Relaxed surfaces of MnFeCoNi (F-43m)

Miller indices refer to the conventional cell with roughly a = 5.7 Å. A slab's termination, or an adsorbate's site, needn't be the most stable one. Unless it was free, the lattice is the bulk crystal's, which may come from another functional.

A (110) slab (6 Co, 6 Fe, 6 Mn and 6 Ni atoms, net moment 56.4 μB), relaxed in r2SCAN:
24
Lattice="4.0708 0 0 0 5.757 0 0 0 24.457" pbc="T T F"
Mn 0 5.724 7.01
Co 2.035 1.487 7.248
Fe 0 2.909 7.202
Ni 2.035 4.26 7.291
Fe 2.035 0.001 9.122
Ni 0 1.422 9.176
Mn 2.035 2.871 9.205
Co 0 4.335 9.192
Mn 0 0.005 11.209
Co 2.035 1.439 11.226
Fe 0 2.883 11.202
Ni 2.035 4.327 11.223
Ni 0 1.449 13.234
Mn 2.035 2.883 13.248
Co 0 4.318 13.231
Fe 2.035 0.005 13.255
Co 2.035 1.456 15.265
Fe 0 2.88 15.335
Ni 2.035 4.3 15.281
Mn 0 5.75 15.252
Ni 0 1.381 17.166
Co 0 4.366 17.209
Fe 2.035 0.03 17.255
Mn 2.035 2.846 17.447

A (331) slab (8 Co, 8 Fe, 8 Mn and 8 Ni atoms, net moment 75 μB), relaxed in r2SCAN with the first 12 atoms held:
32
Lattice="4.0708 0 0 2.0354 8.8721 0 0 0 24.5158" pbc="T T F"
Co 2.035 7.938 10.442
Mn 4.071 6.537 10.772
Ni 2.035 5.137 11.102
Fe 4.071 3.736 11.432
Co 2.035 2.335 11.763
Mn 4.071 0.934 12.093
Ni 4.071 8.405 12.423
Fe 2.035 7.004 12.753
Co 4.071 5.603 13.083
Mn 2.035 4.203 13.414
Ni 4.071 2.802 13.744
Fe 2.035 1.401 14.074
Ni 2.035 4.131 7.362
Fe 4.071 2.792 7.591
Co 2.035 1.443 7.897
Mn 2.035 8.811 8.006
Ni 4.071 7.448 8.59
Fe 2.035 6.104 8.786
Co 4.071 4.712 9.107
Mn 2.035 3.271 9.486
Ni 4.071 1.83 9.792
Fe 2.035 0.439 10.074
Co 4.071 0.022 14.386
Mn 4.071 7.456 14.705
Ni 2.035 6.062 15.032
Fe 4.071 4.608 15.51
Co 2.035 3.261 15.588
Ni 2.035 0.413 16.231
Mn 4.071 1.927 16.224
Fe 2.035 7.95 16.624
Co 4.071 6.573 16.902
Mn 2.035 5.037 17.326

A (111) slab (4 Co, 4 Fe, 4 Mn and 4 Ni atoms, net moment 37.6 μB), relaxed in r2SCAN with the first 6 atoms held:
16
Lattice="4.0708 0 0 -2.0354 3.5254 0 0 0 26.7443" pbc="T T F"
Fe 2.035 1.175 11.295
Co 0 0 12.126
Mn 0 2.35 12.957
Ni 2.035 1.175 13.788
Fe 0 0 14.619
Co 0 2.35 15.45
Ni 0 0 7.334
Fe 0 2.35 8.005
Co 2.035 1.175 8.754
Mn 0 0 9.64
Ni 0 2.35 10.467
Mn 2.035 1.175 16.281
Ni 0 0 17.073
Fe 0 2.35 18.067
Co 2.035 1.175 18.619
Mn 0 0 19.581

A (100) slab (4 Co, 4 Fe, 4 Mn and 4 Ni atoms, net moment 38.2 μB), relaxed in r2SCAN with the first 8 atoms held:
16
Lattice="4.0708 0 0 0 4.0708 0 0 0 24.3548" pbc="T T F"
Fe 0 0 10.019
Mn 2.035 2.035 10.019
Co 2.035 0 11.458
Ni 0 2.035 11.458
Mn 0 0 12.897
Fe 2.035 2.035 12.897
Ni 2.035 0 14.336
Co 0 2.035 14.336
Mn 0 0 7.043
Fe 2.035 2.035 7.312
Ni 2.035 0 8.572
Co 0 2.035 8.581
Fe 0 0 15.846
Mn 2.035 2.035 15.799
Co 2.035 0 17.089
Ni 0 2.035 17.082
